Relaxed point defects in Ti5N2 (C2/c)

Each is one defect in a periodic cell, named by the atoms that it adds and removes. Nearby atoms may have rearranged, and its site needn't be the most stable one. Unless it was free, the lattice is the bulk crystal's, which may come from another functional.

Cr in place of one Ti atom (CrN24Ti59), relaxed in LDA:
84
Lattice="5.1413 -7.3519 5.4701 5.1413 7.3519 5.4701 -13.0245 0 0.0218" pbc="T T T"
Ti -10.517 -0.317 0.743
N -8.715 -1.269 1.094
N -2.208 1.183 1.073
Ti -0.346 0.323 1.361
N -4.996 -1.26 1.667
N 1.512 1.181 1.652
Ti -3.191 -0.319 2.011
Ti -9.713 2.134 2.031
Ti 0.649 -2.156 2.622
Ti -5.861 0.293 2.637
Ti 0.617 2.685 2.681
Ti -2.023 2.155 2.83
Ti -2.026 -2.732 2.862
Ti -8.536 -0.285 2.861
Ti 1.817 -4.58 3.463
Ti -4.69 -2.122 3.488
Ti 1.824 0.314 3.469
Ti -4.688 2.77 3.473
N -9.402 -3.634 3.834
N -2.874 -1.173 3.831
N -9.401 1.265 3.841
N -2.884 3.707 3.826
Ti -1.031 -5.233 4.105
Ti -7.541 -2.781 4.12
Ti -1.022 -0.251 4.118
Ti -7.544 2.118 4.127
Ti -1.026 4.535 4.139
N -5.679 -3.633 4.403
N 0.823 -1.174 4.387
N -5.678 1.271 4.408
N 0.806 3.666 4.435
Ti 2.634 -2.13 4.74
Ti -3.876 -4.58 4.754
Ti -3.877 0.319 4.752
Ti 2.608 2.733 4.774
Ti -3.877 5.213 4.751
Ti -6.55 -5.183 5.381
Ti -0.036 -2.721 5.366
Ti -6.54 -0.29 5.383
Cr -0.027 2.22 5.433
Ti -6.546 4.617 5.373
Ti -0.031 7.05 5.358
Ti -2.712 -7.065 5.588
Ti 3.799 -4.611 5.579
Ti -2.709 -2.153 5.601
Ti 3.821 0.278 5.585
Ti -2.606 2.696 5.568
Ti 3.794 5.183 5.581
Ti 1.128 -5.219 6.2
Ti -5.379 -2.773 6.222
Ti 1.141 -0.277 6.182
Ti -5.361 2.137 6.219
Ti 1.111 4.558 6.236
N -3.575 -3.717 6.569
N 2.939 -1.264 6.554
N -3.56 1.195 6.564
N 2.935 3.639 6.562
Ti 4.8 -2.137 6.845
Ti -1.692 0.357 6.826
Ti 4.797 2.782 6.84
Ti -1.715 -4.567 6.852
Ti -1.715 5.238 6.855
N 0.146 -3.71 7.13
N 6.658 -1.277 7.135
N 0.15 1.227 7.094
N 6.657 3.637 7.118
Ti 1.949 -2.766 7.478
Ti -4.555 -0.326 7.494
Ti 1.967 2.133 7.492
Ti -4.564 4.584 7.492
Ti -0.716 -2.153 8.1
Ti 5.797 0.283 8.095
Ti -0.709 2.765 8.086
Ti -3.397 -2.75 8.341
Ti 3.113 -0.294 8.324
Ti -3.39 2.158 8.34
Ti 0.437 0.33 8.926
Ti 6.941 -2.17 8.951
N -4.272 -1.2 9.305
N 2.251 1.263 9.295
Ti -2.405 -0.339 9.586
N -0.535 -1.179 9.867
N 5.97 1.263 9.86
Ti 7.774 0.313 10.206

Cr in place of one N atom (CrN23Ti60), relaxed in LDA:
84
Lattice="5.1413 -7.3519 5.4701 5.1413 7.3519 5.4701 -13.0245 0 0.0218" pbc="T T T"
Ti -10.506 -0.434 0.728
N -8.689 -1.278 1.113
N -2.236 1.209 1.071
Ti -0.588 0.062 1.339
Cr 1.323 1.25 1.574
N -5.006 -1.246 1.67
Ti -3.216 -0.298 2.025
Ti -9.566 2.141 2.105
Ti 0.735 -2.083 2.593
Ti -5.874 0.313 2.627
Ti 0.558 2.991 2.581
Ti -2.003 -2.724 2.868
Ti -8.573 -0.323 2.905
Ti -2.013 2.118 2.885
Ti 1.821 -4.559 3.48
Ti -4.7 -2.095 3.493
Ti -4.688 2.759 3.474
Ti 1.861 0.339 3.661
N -2.895 -1.176 3.832
N -2.873 3.69 3.832
N -9.394 -3.642 3.858
N -9.351 1.275 3.915
Ti -1.029 -5.238 4.115
Ti -7.544 -2.78 4.104
Ti -1.038 -0.356 4.126
Ti -7.513 2.129 4.137
Ti -1.032 4.569 4.141
N -5.667 -3.607 4.379
N 0.83 -1.213 4.411
N -5.67 1.255 4.408
N 0.845 3.737 4.437
Ti -3.873 -4.566 4.732
Ti 2.652 2.82 4.739
Ti -3.858 5.201 4.745
Ti 2.66 -2.131 4.769
Ti -3.859 0.334 4.758
Ti -6.593 -5.281 4.961
Ti -6.538 4.552 5.349
Ti -0.039 -2.758 5.351
Ti -6.522 -0.318 5.355
Ti -0.021 2.16 5.365
Ti -0.039 7.067 5.358
Ti -2.705 -7.064 5.603
Ti 3.88 -4.635 5.621
Ti -2.715 -2.144 5.614
Ti -2.704 2.739 5.615
Ti 3.774 5.175 5.555
Ti 3.816 0.316 5.657
Ti 1.129 -5.214 6.198
Ti -5.444 -2.845 6.24
Ti 1.127 -0.342 6.234
Ti -5.381 2.113 6.228
Ti 1.136 4.596 6.242
N -3.583 -3.701 6.54
N 2.933 -1.263 6.58
N -3.567 1.181 6.581
N 2.944 3.641 6.574
Ti -1.703 -4.551 6.844
Ti 4.802 -2.033 6.863
Ti -1.703 0.351 6.868
Ti 4.809 2.817 6.862
Ti -1.705 5.25 6.856
N 0.162 -3.714 7.133
N 6.673 -1.248 7.115
N 0.165 1.193 7.132
N 6.666 3.642 7.127
Ti 1.983 -2.797 7.483
Ti -4.558 -0.338 7.476
Ti 1.977 2.118 7.48
Ti -4.53 4.536 7.482
Ti -0.683 2.793 8.036
Ti -0.711 -2.161 8.08
Ti 5.804 0.337 8.063
Ti -3.407 -2.751 8.334
Ti -3.399 2.165 8.347
Ti 3.115 -0.302 8.362
Ti 6.922 -2.077 8.95
Ti 0.459 0.314 8.939
N -4.282 -1.191 9.29
N 2.254 1.27 9.304
Ti -2.398 -0.413 9.643
N -0.527 -1.228 9.84
N 5.97 1.275 9.854
Ti 7.766 0.321 10.189
